Relaxed surfaces of Zr9Be8Si8PbBi (P2/m)

Miller indices refer to the conventional cell with roughly a = 6.4 Å, b = 3.7 Å, c = 36.1 Å, beta = 90.0°. A slab's termination, or an adsorbate's site, needn't be the most stable one. Unless it was free, the lattice is the bulk crystal's, which may come from another functional.

A (115) slab (64 Be, 8 Bi, 8 Pb, 64 Si and 72 Zr atoms), relaxed in r2SCAN with the first 82 atoms held:
216
Lattice="7.4379 0 0 1.9105 39.641 0 0 0 26.782" pbc="T T F"
Pb 3.697 22.106 11.681
Bi 7.535 22.175 11.786
Si 3.724 6.715 11.917
Si 7.443 6.714 11.917
Si 1.87 14.653 11.919
Si 5.585 14.661 11.92
Si 1.909 30.485 11.919
Si 5.627 30.486 11.92
Si 3.771 38.42 11.918
Si 7.49 38.419 11.918
Zr 1.863 4.622 12.163
Zr 5.582 4.622 12.163
Zr 3.726 12.557 12.161
Zr 7.443 12.554 12.159
Zr 3.768 28.395 12.167
Zr 7.485 28.393 12.165
Zr 1.91 36.327 12.163
Zr 5.63 36.327 12.164
Si 3.721 2.53 12.409
Si 7.44 2.53 12.409
Si 1.865 10.464 12.407
Si 5.584 10.464 12.407
Si 1.903 26.297 12.408
Si 5.627 26.288 12.407
Si 3.769 34.235 12.41
Si 7.488 34.235 12.409
Bi 3.677 18.774 12.54
Pb 7.514 18.843 12.646
Be 1.862 2.092 13.39
Be 5.58 2.092 13.39
Be 3.724 10.029 13.39
Be 7.443 10.026 13.388
Be 3.764 25.86 13.39
Be 7.484 25.867 13.394
Be 1.909 33.8 13.392
Be 5.628 33.799 13.392
Zr 0 0 13.636
Zr 3.719 0 13.636
Zr 1.863 7.935 13.634
Zr 5.582 7.934 13.634
Zr 3.724 15.801 13.601
Zr 7.452 15.769 13.593
Zr 3.767 31.707 13.637
Zr 7.486 31.706 13.637
Zr 5.625 23.84 13.67
Zr 1.897 23.872 13.679
Be 3.721 5.842 13.88
Be 7.439 5.841 13.879
Be 1.865 13.775 13.877
Be 5.585 13.781 13.881
Be 1.906 29.615 13.883
Be 5.624 29.612 13.882
Be 3.768 37.549 13.881
Be 7.487 37.549 13.881
Pb 1.834 20.798 14.626
Bi 5.672 20.867 14.732
Si 1.861 5.406 14.862
Si 5.58 5.406 14.862
Si 7.445 13.344 14.864
Si 3.722 13.353 14.865
Si 3.765 29.178 14.865
Si 7.484 29.177 14.864
Si 1.908 37.111 14.863
Si 5.627 37.111 14.863
Zr 3.719 3.314 15.108
Zr 7.438 3.314 15.108
Zr 1.863 11.248 15.106
Zr 5.581 11.246 15.104
Zr 1.905 27.087 15.112
Zr 5.622 27.085 15.11
Zr 3.767 35.019 15.109
Zr 7.485 35.019 15.108
Si 1.858 1.222 15.354
Si 5.577 1.221 15.354
Si 3.721 9.155 15.352
Si 7.44 9.156 15.352
Si 3.764 24.98 15.352
Si 7.478 24.989 15.353
Si 1.906 32.927 15.355
Si 5.625 32.926 15.354
Bi 1.814 17.466 15.485
Pb 5.651 17.535 15.591
Be 3.955 28.317 7.431
Be 7.274 28.319 7.434
Be 5.63 36.402 7.549
Zr 3.72 2.477 7.93
Zr 7.441 2.482 7.939
Zr 1.869 10.4 7.936
Zr 5.584 10.4 7.937
Zr 1.905 26.557 7.89
Be 1.908 32.536 7.949
Zr 3.87 34.325 7.871
Zr 7.386 34.326 7.87
Be 1.857 0.662 7.962
Be 5.584 0.663 7.962
Be 3.725 8.569 7.974
Be 7.444 8.569 7.977
Be 1.858 16.557 7.993
Be 5.609 16.613 8.024
Zr 3.687 18.33 8.028
Zr 5.616 26.361 7.972
Be 5.627 32.371 7.986
Zr 7.538 18.404 8.285
Bi 2.143 23.671 8.578
Si 1.866 7.889 8.829
Si 5.584 7.888 8.828
Si 3.741 15.812 8.828
Pb 5.559 23.388 8.81
Si 3.755 31.728 8.794
Si 7.499 31.734 8.799
Si 1.912 39.61 8.82
Si 5.631 39.585 8.792
Si 7.447 15.812 8.857
Bi 5.486 20.286 9.19
Si 7.446 11.774 9.346
Zr 1.899 29.657 9.269
Zr 5.631 29.663 9.305
Si 1.91 35.539 9.33
Zr 3.794 37.566 9.314
Zr 7.465 37.565 9.314
Si 1.863 3.842 9.352
Si 5.581 3.842 9.351
Zr 3.724 5.887 9.359
Zr 7.442 5.889 9.359
Si 3.728 11.772 9.352
Zr 1.869 13.818 9.364
Zr 5.59 13.823 9.369
Si 3.767 27.648 9.488
Si 7.478 27.627 9.486
Si 5.629 35.527 9.505
Pb 2.019 20.285 9.795
Be 3.722 3.383 10.437
Be 7.441 3.379 10.434
Be 1.866 11.308 10.43
Be 5.587 11.306 10.429
Be 1.905 27.209 10.466
Be 5.624 27.187 10.482
Be 3.736 35.092 10.455
Be 7.521 35.093 10.455
Zr 1.866 1.304 10.683
Zr 5.576 1.304 10.684
Zr 3.725 9.24 10.693
Zr 7.443 9.239 10.69
Zr 1.881 17.047 10.653
Zr 5.589 17.087 10.672
Zr 7.505 25.145 10.716
Zr 3.748 25.203 10.73
Zr 1.909 33.004 10.693
Zr 5.628 33.003 10.698
Be 1.864 7.164 10.926
Be 5.583 7.163 10.927
Be 3.729 15.097 10.925
Be 7.446 15.097 10.946
Be 3.767 30.935 10.886
Be 7.486 30.936 10.888
Be 1.912 38.844 10.899
Be 5.63 38.861 10.909
Be 5.618 24.516 16.339
Be 1.9 24.593 16.331
Be 3.718 0.748 16.389
Be 7.437 0.751 16.39
Zr 3.72 6.615 16.438
Zr 7.44 6.615 16.438
Be 1.862 8.643 16.37
Be 5.581 8.643 16.371
Be 3.76 32.503 16.372
Be 7.49 32.504 16.372
Zr 3.768 38.355 16.441
Zr 7.488 38.355 16.442
Zr 1.852 14.425 16.536
Zr 5.596 14.411 16.568
Zr 3.692 22.61 16.551
Zr 7.521 22.634 16.622
Zr 1.903 30.424 16.551
Zr 5.626 30.428 16.576
Be 1.86 4.475 16.836
Be 5.579 4.475 16.837
Be 1.908 36.213 16.839
Be 5.627 36.23 16.842
Be 3.72 12.433 16.902
Be 7.444 12.397 16.879
Be 3.767 28.301 16.887
Be 7.478 28.302 16.887
Pb 2.58 19.751 17.79
Zr 1.86 2.025 17.94
Zr 5.577 2.024 17.94
Zr 3.721 9.87 17.94
Zr 7.442 9.869 17.941
Si 1.864 11.93 17.891
Si 5.582 11.928 17.891
Zr 3.749 25.788 17.939
Zr 7.495 25.782 17.946
Si 5.622 27.814 17.897
Si 1.902 27.855 17.945
Zr 1.907 33.773 17.941
Zr 5.626 33.788 17.929
Si 3.72 4.175 18.004
Si 7.438 4.174 18.004
Bi 7.456 16.378 18.046
Pb 3.755 16.636 17.951
Si 3.766 35.936 18.01
Si 7.487 35.936 18.01
Bi 5.64 20.931 18.25
Si 1.92 23.745 18.319
Si 1.862 7.69 18.377
Si 5.58 7.692 18.379
Si 5.593 23.724 18.363
Si 3.825 31.682 18.375
Si 7.427 31.682 18.375
Si 5.628 39.448 18.393
Si 1.909 39.457 18.394
Be 3.723 6.509 18.907
Be 7.44 6.516 18.908
Be 3.768 38.266 18.92
Be 7.489 38.266 18.92
Be 1.907 31.111 19.076

A (010) slab (48 Be, 6 Bi, 6 Pb, 48 Si and 54 Zr atoms), relaxed in r2SCAN with the first 54 atoms held:
162
Lattice="6.4395 0 0 0.0398 36.2273 0 0 0 24.3057" pbc="T T F"
Zr 0 0 11.222
Si 2.147 1.814 11.222
Be 4.294 1.812 11.222
Zr 6.44 3.626 11.222
Be 2.146 5.438 11.222
Si 4.293 5.438 11.222
Zr 6.439 7.251 11.222
Si 2.146 9.063 11.222
Be 4.294 9.062 11.222
Zr 6.44 10.877 11.222
Be 2.148 12.694 11.222
Si 4.296 12.694 11.222
Zr 6.438 14.426 11.222
Pb 2.224 16.819 11.222
Pb 4.255 19.409 11.222
Zr 0.042 21.801 11.222
Si 2.183 23.534 11.222
Be 4.332 23.533 11.222
Zr 0.039 25.351 11.222
Be 2.186 27.165 11.222
Si 4.333 27.164 11.222
Zr 0.04 28.977 11.222
Si 2.186 30.79 11.222
Be 4.333 30.789 11.222
Zr 0.039 32.601 11.222
Be 2.185 34.415 11.222
Si 4.333 34.413 11.222
Zr 3.22 0 13.083
Be 1.074 1.813 13.083
Si 5.366 1.814 13.083
Zr 3.22 3.626 13.083
Si 1.073 5.439 13.083
Be 5.365 5.437 13.083
Zr 3.22 7.25 13.083
Be 1.074 9.066 13.083
Si 5.366 9.064 13.083
Zr 3.218 10.874 13.083
Si 1.071 12.702 13.083
Be 5.366 12.686 13.083
Zr 3.228 14.394 13.083
Bi 5.307 16.713 13.083
Bi 1.172 19.515 13.083
Zr 3.251 21.834 13.083
Be 1.114 23.541 13.083
Si 5.408 23.525 13.083
Zr 3.261 25.354 13.083
Si 1.113 27.163 13.083
Be 5.405 27.162 13.083
Zr 3.259 28.977 13.083
Be 1.114 30.79 13.083
Si 5.406 30.789 13.083
Zr 3.26 32.601 13.083
Si 1.113 34.414 13.083
Be 5.405 34.415 13.083
Si 2.069 1.813 7.385
Be 2.145 5.44 7.445
Si 4.37 5.436 7.384
Si 2.076 9.046 7.382
Be 4.302 9.056 7.436
Si 4.359 12.624 7.397
Be 2.12 12.685 7.443
Be 4.36 23.543 7.443
Si 2.12 23.603 7.397
Be 2.177 27.171 7.436
Si 4.403 27.182 7.382
Si 2.109 30.791 7.384
Be 4.334 30.787 7.445
Si 4.411 34.415 7.385
Be 4.292 1.816 7.45
Be 2.187 34.411 7.45
Zr 0 0 7.634
Zr 6.442 3.624 7.635
Zr 6.439 7.247 7.634
Zr 6.451 10.849 7.636
Zr 6.439 14.312 7.648
Zr 0.04 21.915 7.648
Zr 0.029 25.379 7.636
Zr 0.04 28.98 7.634
Zr 0.038 32.603 7.635
Pb 1.967 16.747 7.865
Pb 4.513 19.481 7.865
Bi 5.219 16.625 9.104
Bi 1.261 19.602 9.104
Zr 3.22 0 9.313
Be 1.097 1.812 9.347
Si 5.363 1.813 9.337
Zr 3.22 3.625 9.316
Si 1.077 5.434 9.336
Be 5.342 5.433 9.346
Zr 3.221 7.246 9.318
Be 1.099 9.05 9.346
Si 5.364 9.048 9.337
Zr 3.219 10.841 9.323
Zr 3.252 14.315 9.31
Zr 3.227 21.912 9.31
Zr 3.26 25.387 9.323
Si 1.115 27.179 9.337
Be 5.381 27.178 9.346
Zr 3.258 28.981 9.318
Be 1.137 30.795 9.346
Si 5.403 30.793 9.336
Zr 3.259 32.602 9.316
Si 1.116 34.414 9.337
Be 5.382 34.415 9.347
Si 1.09 12.636 9.361
Be 5.359 12.651 9.351
Be 1.12 23.576 9.351
Si 5.39 23.591 9.361
Si 4.307 12.63 14.943
Si 2.172 23.598 14.943
Zr 0 0 14.993
Si 2.143 1.813 14.969
Be 4.317 1.812 14.959
Zr 6.439 3.625 14.991
Be 2.121 5.433 14.96
Si 4.295 5.435 14.969
Zr 6.438 7.245 14.984
Si 2.14 9.045 14.967
Be 4.316 9.047 14.959
Zr 6.437 10.841 14.98
Be 2.133 12.666 14.96
Zr 6.445 14.353 15.004
Zr 0.034 21.874 15.004
Be 4.347 23.562 14.96
Zr 0.043 25.386 14.98
Be 2.164 27.18 14.959
Si 4.339 27.182 14.967
Zr 0.041 28.982 14.984
Si 2.184 30.792 14.969
Be 4.359 30.795 14.96
Zr 0.041 32.602 14.991
Be 2.163 34.415 14.959
Si 4.336 34.414 14.969
Pb 2.066 16.715 15.161
Pb 4.413 19.512 15.161
Bi 5.098 16.672 16.488
Bi 1.381 19.556 16.488
Zr 3.22 0 16.672
Zr 3.221 3.627 16.672
Zr 3.218 7.249 16.672
Zr 3.222 10.847 16.668
Zr 3.227 14.278 16.699
Zr 3.252 21.95 16.699
Zr 3.257 25.38 16.668
Zr 3.262 28.978 16.672
Zr 3.258 32.601 16.672
Be 1.072 1.817 16.856
Si 5.288 1.812 16.921
Si 1.148 5.438 16.922
Be 5.363 5.444 16.862
Be 1.078 9.048 16.87
Si 5.294 9.047 16.924
Si 1.12 12.63 16.911
Be 5.329 12.655 16.858
Be 1.15 23.572 16.858
Si 5.359 23.597 16.911
Si 1.186 27.181 16.924
Be 5.401 27.18 16.87
Be 1.117 30.783 16.862
Si 5.331 30.789 16.922
Si 1.192 34.415 16.921
Be 5.407 34.41 16.856

A (211) slab (80 Be, 10 Bi, 10 Pb, 80 Si and 90 Zr atoms), relaxed in r2SCAN with the first 119 atoms held:
270
Lattice="9.8432 0 0 2.8412 36.3071 0 0 0 28.9792" pbc="T T F"
Be 4.245 34.391 11.792
Si 5.626 12.612 11.946
Si 1.404 1.702 12.033
Zr 3.514 7.154 11.988
Zr 9.869 25.293 12.002
Be 11.98 30.748 11.958
Zr 3.513 10.769 12.227
Zr 9.869 28.911 12.242
Si 11.979 34.363 12.197
Be 1.404 5.319 12.272
Si 7.761 23.445 12.287
Be 9.138 1.674 12.438
Pb 5.599 19.314 12.36
Si 1.404 8.936 12.513
Zr 3.519 14.281 12.467
Be 7.759 27.073 12.526
Zr 9.869 32.528 12.482
Si 9.138 5.292 12.678
Be 5.649 23.426 12.691
Zr 9.869 36.146 12.722
Be 1.405 12.559 12.754
Si 7.759 30.692 12.767
Be 9.138 8.911 12.919
Si 5.65 27.048 12.932
Zr 7.028 3.457 12.963
Zr 3.535 21.703 12.978
Be 7.759 34.31 13.006
Pb 1.455 16.67 13.085
Si 4.918 1.622 13.247
Zr 7.028 7.074 13.203
Si 9.136 12.54 13.157
Zr 3.541 25.215 13.218
Be 5.65 30.666 13.173
Zr 7.028 10.691 13.443
Si 5.65 34.282 13.412
Be 4.917 5.237 13.487
Si 11.271 23.373 13.499
Zr 3.54 28.831 13.457
Be 2.809 1.593 13.653
Si 4.918 8.856 13.728
Zr 7.027 14.233 13.677
Bi 9.202 19.332 13.685
Be 11.273 26.996 13.741
Zr 3.54 32.447 13.697
Si 2.809 5.211 13.893
Be 9.164 23.353 13.907
Zr 3.54 36.065 13.937
Be 4.918 12.47 13.967
Si 11.273 30.612 13.982
Be 2.809 8.827 14.133
Si 9.164 26.967 14.147
Zr 0.699 3.376 14.177
Bi 4.88 16.491 14.19
Zr 7.055 21.59 14.198
Be 11.273 34.23 14.222
Zr 0.699 6.992 14.418
Si 2.811 12.45 14.376
Zr 7.054 25.132 14.431
Be 9.165 30.586 14.388
Si 8.432 1.541 14.462
Si 9.164 34.202 14.627
Be 8.432 5.157 14.702
Zr 10.541 10.608 14.657
Si 4.945 23.283 14.717
Zr 7.054 28.75 14.672
Pb 2.784 19.153 14.789
Be 6.323 1.513 14.868
Si 8.432 8.775 14.943
Zr 10.547 14.12 14.897
Zr 7.054 32.367 14.912
Be 4.943 26.912 14.956
Si 6.323 5.131 15.108
Be 2.834 23.264 15.12
Be 8.433 12.397 15.184
Si 4.944 30.531 15.197
Zr 7.054 35.984 15.152
Be 6.323 8.75 15.349
Zr 4.213 3.295 15.393
Zr 10.563 21.542 15.407
Si 2.835 26.887 15.362
Be 4.943 34.149 15.436
Pb 8.483 16.509 15.515
Zr 4.213 6.912 15.632
Si 6.321 12.379 15.587
Zr 10.569 25.054 15.648
Be 2.835 30.505 15.602
Si 2.103 1.46 15.677
Si 2.835 34.121 15.842
Be 2.102 5.075 15.916
Zr 4.213 10.53 15.873
Si 8.456 23.211 15.929
Zr 10.568 28.669 15.887
Be 9.837 1.432 16.083
Zr 4.211 14.072 16.106
Bi 6.387 19.171 16.115
Zr 10.568 32.286 16.127
Si 2.103 8.695 16.157
Be 8.458 26.835 16.171
Si 9.837 5.049 16.323
Be 6.349 23.191 16.337
Be 2.103 12.309 16.397
Si 8.458 30.451 16.412
Zr 10.568 35.904 16.367
Zr 7.727 3.215 16.607
Be 9.837 8.666 16.563
Bi 2.064 16.329 16.62
Zr 4.24 21.429 16.628
Si 6.349 26.806 16.577
Be 8.458 34.069 16.651
Zr 7.727 6.831 16.848
Si 9.839 12.289 16.806
Be 6.349 30.425 16.818
Si 5.617 1.38 16.892
Zr 4.238 24.97 16.861
Be 5.617 4.996 17.132
Zr 7.726 10.447 17.086
Si 2.13 23.122 17.147
Zr 4.239 28.588 17.102
Si 6.349 34.04 17.057
Be 11.341 23.709 7.848
Si 11.232 27.42 8.064
Zr 9.076 22.19 8.241
Pb 10.986 19.933 8.324
Be 11.409 30.985 8.339
Si 7.1 23.932 8.529
Zr 9.299 25.583 8.473
Si 11.208 34.617 8.544
Zr 9.237 29.141 8.719
Be 8.566 1.919 8.824
Be 7.086 27.282 8.791
Be 4.887 23.802 8.946
Si 8.369 5.534 9.025
Bi 5.181 19.663 9.017
Si 7.128 30.955 8.971
Zr 9.246 32.774 8.96
Zr 6.397 0.068 9.201
Si 4.911 27.311 9.181
Be 8.589 9.152 9.305
Be 7.073 34.551 9.293
Zr 6.396 3.704 9.443
Be 4.905 30.914 9.37
Si 4.282 1.874 9.46
Si 8.44 12.661 9.492
Zr 2.927 21.96 9.49
Zr 2.79 25.525 9.629
Zr 6.406 7.301 9.686
Si 4.904 34.535 9.696
Be 4.231 5.517 9.779
Be 2.061 1.844 9.892
Zr 6.387 10.907 9.944
Pb 8.293 19.487 9.94
Si 10.601 23.672 9.872
Zr 2.808 29.047 9.872
Si 4.276 9.089 9.95
Zr 6.476 14.31 10.121
Be 10.593 27.262 10.13
Zr 2.799 32.727 10.102
Si 2.068 5.47 10.183
Be 4.268 12.698 10.276
Be 8.453 23.678 10.252
Si 10.58 30.858 10.334
Be 2.064 9.07 10.377
Zr 6.377 21.987 10.438
Zr 12.645 36.274 10.352
Si 8.46 27.233 10.482
Zr 9.806 3.647 10.596
Be 10.579 34.475 10.601
Si 2.103 12.674 10.684
Be 8.437 30.834 10.723
Si 7.738 1.785 10.815
Zr 9.809 7.197 10.835
Zr 6.351 25.436 10.785
Pb 4.713 16.759 10.9
Zr 6.355 29.001 10.967
Si 8.451 34.447 10.956
Be 7.74 5.394 11.081
Zr 9.827 10.848 11.099
Si 4.263 23.622 11.052
Be 5.597 1.759 11.206
Zr 6.352 32.616 11.215
Si 7.744 9.003 11.297
Zr 9.819 14.27 11.265
Bi 2.119 19.435 11.334
Be 4.259 27.178 11.276
Si 5.612 5.376 11.441
Be 7.748 12.574 11.549
Bi 7.943 16.57 11.523
Be 2.148 23.523 11.496
Si 4.246 30.785 11.492
Zr 6.349 36.23 11.455
Zr 3.508 3.543 11.697
Be 5.598 8.981 11.692
Zr 9.866 21.768 11.712
Si 2.147 27.141 11.741
Be 3.496 1.347 17.331
Si 5.604 8.6 17.349
Pb 9.714 19.006 17.266
Zr 7.743 13.945 17.354
Be 2.156 26.753 17.399
Zr 4.244 32.199 17.394
Be 9.843 23.163 17.534
Si 3.507 4.957 17.598
Be 5.597 12.215 17.585
Zr 4.243 35.818 17.637
Si 11.985 30.365 17.65
Be 3.491 8.569 17.811
Pb 5.801 16.388 17.769
Zr 7.764 21.46 17.798
Si 9.855 26.733 17.793
Zr 1.401 3.126 17.88
Be 11.999 33.982 17.884
Zr 7.769 24.895 17.985
Be 9.856 30.346 18.009
Si 9.144 1.295 18.134
Zr 1.398 6.738 18.115
Si 3.489 12.169 18.059
Zr 7.786 28.545 18.257
Si 9.858 33.957 18.275
Be 9.158 4.907 18.367
Zr 1.403 10.328 18.356
Si 5.658 23.072 18.414
Be 7.017 1.266 18.489
Bi 3.11 19.209 18.49
Zr 7.792 32.095 18.493
Si 9.143 8.514 18.608
Zr 1.34 13.83 18.615
Be 5.686 26.656 18.714
Zr 7.793 35.775 18.742
Si 7.016 4.883 18.755
Be 9.138 12.075 18.839
Be 3.483 22.987 18.833
Zr 11.077 21.401 18.947
Si 5.684 30.271 18.906
Zr 4.953 3.015 18.99
Be 7.009 8.491 18.958
Si 3.478 26.647 19.141
Zr 4.95 6.698 19.225
Si 6.996 12.023 19.195
Zr 11.203 24.816 19.151
Be 5.692 33.899 19.198
Bi 9.276 16.155 19.257
Be 3.524 30.226 19.311
Si 2.842 1.204 19.416
Zr 11.192 28.437 19.404
Zr 4.937 10.212 19.453
Si 9.142 23.08 19.599
Zr 11.199 32.036 19.648
Si 3.47 33.865 19.63
Be 2.846 4.821 19.72
Zr 4.975 13.759 19.662
Pb 3.093 16.279 19.695
Be 0.674 1.188 19.801
Be 9.006 26.582 19.784
Si 2.835 8.418 19.898
Zr 11.199 35.674 19.889
Zr 8.35 2.967 20.132
Si 0.623 4.792 20.119
Si 9.227 30.206 20.065
Be 2.853 12.086 20.167
Be 0.667 8.4 20.284
Be 9.028 33.824 20.264
Zr 8.353 6.596 20.37
Si 6.389 1.125 20.547
Zr 8.347 10.165 20.611
Si 10.466 11.988 20.581
Be 6.194 4.747 20.751
Zr 8.32 13.65 20.776
Bi 6.537 16.16 20.848
Si 6.379 8.344 21.024
Be 6.217 11.917 21.197

A (211) slab (80 Be, 10 Bi, 10 Pb, 80 Si and 90 Zr atoms), relaxed in r2SCAN with the first 113 atoms held:
270
Lattice="9.8432 0 0 2.8412 36.3071 0 0 0 28.6481" pbc="T T F"
Be 1.404 5.319 11.941
Zr 3.513 10.769 11.896
Zr 9.869 28.911 11.911
Si 11.979 34.363 11.866
Pb 5.599 19.314 12.029
Si 7.761 23.445 11.956
Be 9.138 1.674 12.107
Zr 3.519 14.281 12.136
Si 1.404 8.936 12.182
Be 7.759 27.073 12.195
Zr 9.869 32.528 12.151
Si 9.138 5.292 12.347
Be 1.405 12.559 12.423
Be 5.649 23.426 12.36
Si 7.759 30.692 12.436
Zr 9.869 36.146 12.391
Zr 7.028 3.457 12.632
Be 9.138 8.911 12.588
Zr 3.535 21.703 12.647
Si 5.65 27.048 12.601
Be 7.759 34.31 12.675
Si 9.136 12.54 12.826
Pb 1.455 16.67 12.754
Be 5.65 30.666 12.842
Si 4.918 1.622 12.916
Zr 7.028 7.074 12.872
Zr 3.541 25.215 12.887
Zr 7.028 10.691 13.112
Zr 3.54 28.831 13.126
Si 5.65 34.282 13.081
Be 4.917 5.237 13.156
Si 11.271 23.373 13.168
Be 2.809 1.593 13.322
Zr 7.027 14.233 13.346
Si 4.918 8.856 13.397
Bi 9.202 19.332 13.354
Be 11.273 26.996 13.41
Zr 3.54 32.447 13.366
Si 2.809 5.211 13.562
Be 4.918 12.47 13.636
Be 9.164 23.353 13.576
Zr 3.54 36.065 13.606
Si 11.273 30.612 13.651
Zr 0.699 3.376 13.846
Be 2.809 8.827 13.802
Si 9.164 26.967 13.816
Bi 4.88 16.491 13.859
Zr 7.055 21.59 13.867
Be 11.273 34.23 13.891
Si 2.811 12.45 14.045
Si 8.432 1.541 14.131
Zr 0.699 6.992 14.087
Zr 7.054 25.132 14.1
Be 9.165 30.586 14.057
Zr 10.541 10.608 14.325
Zr 7.054 28.75 14.341
Si 9.164 34.202 14.296
Be 8.432 5.157 14.371
Si 4.945 23.283 14.386
Be 6.323 1.513 14.537
Pb 2.784 19.153 14.458
Si 8.432 8.775 14.611
Zr 10.547 14.12 14.566
Be 4.943 26.912 14.625
Zr 7.054 32.367 14.581
Si 6.323 5.131 14.777
Be 2.834 23.264 14.789
Zr 7.054 35.984 14.821
Be 8.433 12.397 14.853
Si 4.944 30.531 14.866
Be 6.323 8.75 15.018
Si 2.835 26.887 15.031
Zr 4.213 3.295 15.062
Zr 10.563 21.542 15.076
Be 4.943 34.149 15.105
Pb 8.483 16.509 15.184
Si 2.103 1.46 15.346
Zr 4.213 6.912 15.301
Si 6.321 12.379 15.256
Zr 10.569 25.054 15.317
Be 2.835 30.505 15.271
Zr 4.213 10.53 15.542
Si 2.835 34.121 15.511
Be 2.102 5.075 15.585
Si 8.456 23.211 15.598
Zr 10.568 28.669 15.556
Be 9.837 1.432 15.752
Si 2.103 8.695 15.826
Zr 4.211 14.072 15.775
Bi 6.387 19.171 15.784
Be 8.458 26.835 15.84
Zr 10.568 32.286 15.796
Si 9.837 5.049 15.991
Be 6.349 23.191 16.006
Zr 10.568 35.904 16.036
Be 2.103 12.309 16.066
Si 8.458 30.451 16.081
Be 9.837 8.666 16.232
Si 6.349 26.806 16.246
Zr 7.727 3.215 16.276
Bi 2.064 16.329 16.289
Zr 4.24 21.429 16.297
Be 8.458 34.069 16.32
Zr 7.727 6.831 16.516
Si 9.839 12.289 16.475
Zr 4.238 24.97 16.53
Be 6.349 30.425 16.487
Si 5.617 1.38 16.561
Si 6.349 34.04 16.726
Be 5.617 4.996 16.801
Zr 7.726 10.447 16.755
Si 2.13 23.122 16.816
Zr 4.239 28.588 16.771
Be 11.367 23.682 7.563
Si 11.213 27.392 7.733
Be 11.406 30.996 8.011
Zr 9.282 22.033 8.081
Si 7.162 23.743 8.181
Zr 9.254 25.56 8.166
Si 11.205 34.609 8.209
Zr 9.247 29.142 8.387
Be 8.564 1.916 8.489
Be 7.091 27.343 8.471
Be 4.913 23.696 8.597
Si 7.133 30.948 8.638
Zr 9.245 32.771 8.629
Si 8.368 5.542 8.692
Zr 6.399 0.065 8.866
Bi 4.847 19.64 8.858
Si 4.915 27.313 8.859
Be 8.587 9.161 8.973
Be 4.907 30.925 9.036
Be 7.079 34.548 8.957
Si 4.289 1.876 9.119
Zr 6.401 3.705 9.11
Zr 2.802 21.97 9.15
Si 8.437 12.639 9.162
Zr 2.809 25.525 9.3
Si 4.911 34.53 9.339
Be 4.232 5.5 9.441
Zr 6.401 7.302 9.355
Be 2.067 1.846 9.519
Pb 8.402 19.527 9.543
Zr 2.807 29.044 9.534
Si 4.273 9.097 9.612
Zr 6.381 10.9 9.603
Si 10.607 23.714 9.588
Si 2.064 5.462 9.846
Zr 6.477 14.293 9.796
Be 10.592 27.256 9.801
Zr 2.8 32.726 9.77
Be 4.264 12.691 9.94
Be 8.467 23.668 9.941
Be 2.058 9.083 10.042
Si 10.585 30.857 10.009
Zr 12.642 36.269 10.004
Zr 6.396 21.933 10.143
Si 8.459 27.233 10.152
Zr 9.801 3.652 10.253
Be 10.579 34.472 10.269
Si 2.1 12.674 10.352
Zr 6.36 25.422 10.408
Be 8.44 30.834 10.392
Si 7.738 1.784 10.482
Zr 9.809 7.199 10.503
Pb 4.747 16.743 10.576
Zr 6.357 29.004 10.641
Si 8.452 34.447 10.624
Be 7.739 5.397 10.749
Si 4.272 23.596 10.705
Zr 9.827 10.847 10.772
Bi 2.018 19.462 10.78
Be 5.596 1.759 10.871
Zr 9.803 14.264 10.92
Be 4.265 27.173 10.948
Zr 6.355 32.616 10.88
Si 7.742 9.004 10.967
Bi 7.985 16.619 11.011
Si 5.61 5.374 11.107
Zr 6.352 36.23 11.115
Be 7.742 12.567 11.22
Be 2.169 23.553 11.182
Si 4.249 30.785 11.158
Zr 3.509 3.542 11.362
Be 5.593 8.981 11.359
Zr 9.876 21.792 11.432
Si 2.152 27.145 11.408
Be 4.257 34.396 11.426
Si 1.405 1.705 11.637
Zr 3.506 7.158 11.607
Si 5.616 12.576 11.62
Be 11.989 30.753 11.64
Zr 9.879 25.32 11.696
Pb 9.828 18.993 16.765
Be 3.497 1.348 17
Si 5.603 8.599 17.016
Zr 7.741 13.943 17.001
Be 2.154 26.752 17.068
Zr 4.245 32.199 17.062
Be 9.844 23.19 17.189
Si 3.507 4.957 17.268
Be 5.59 12.224 17.256
Si 11.985 30.366 17.318
Zr 4.243 35.818 17.305
Be 3.49 8.569 17.479
Zr 7.78 21.464 17.494
Si 9.856 26.731 17.463
Zr 1.401 3.126 17.55
Pb 5.813 16.343 17.629
Be 11.999 33.984 17.553
Si 3.483 12.162 17.728
Zr 7.772 24.899 17.662
Be 9.857 30.348 17.677
Si 9.144 1.295 17.803
Zr 1.398 6.739 17.786
Zr 7.79 28.545 17.931
Si 9.858 33.957 17.944
Be 9.158 4.907 18.036
Zr 1.397 10.325 18.02
Si 5.661 23.09 18.087
Be 7.017 1.267 18.158
Zr 7.791 32.097 18.163
Si 9.141 8.514 18.279
Zr 1.353 13.82 18.308
Si 7.015 4.883 18.424
Be 5.679 26.654 18.378
Zr 7.793 35.774 18.411
Be 9.134 12.076 18.508
Zr 11.02 21.313 18.505
Be 3.482 22.808 18.527
Be 7.006 8.489 18.625
Si 5.684 30.274 18.575
Zr 4.952 3.015 18.66
Zr 11.206 24.81 18.823
Si 3.474 26.651 18.803
Zr 4.948 6.698 18.891
Si 6.987 12.05 18.866
Bi 9.176 16.125 18.931
Be 5.692 33.897 18.868
Be 3.522 30.234 18.979
Si 2.842 1.203 19.084
Zr 4.94 10.215 19.119
Pb 6.522 19.028 19.056
Bi 3.584 19.907 19.094
Zr 11.194 28.442 19.071
Zr 4.923 13.776 19.337
Pb 2.968 16.438 19.281
Si 9.178 23.072 19.26
Zr 11.201 32.04 19.317
Si 3.47 33.867 19.299
Be 2.844 4.826 19.388
Be 0.674 1.187 19.47
Be 9.021 26.579 19.45
Si 2.836 8.423 19.567
Zr 11.199 35.675 19.559
Si 9.23 30.211 19.733
Zr 8.35 2.968 19.801
Si 0.622 4.793 19.789
Be 2.85 12.059 19.839
Be 9.029 33.823 19.933
Zr 8.351 6.597 20.04
Be 0.665 8.416 19.96
Si 6.388 1.126 20.216
Zr 8.332 10.167 20.274
Si 10.461 11.969 20.253
Be 6.195 4.75 20.421
Zr 8.333 13.644 20.473
Si 6.373 8.341 20.691
Be 6.194 11.929 20.869
Bi 6.444 15.948 20.87
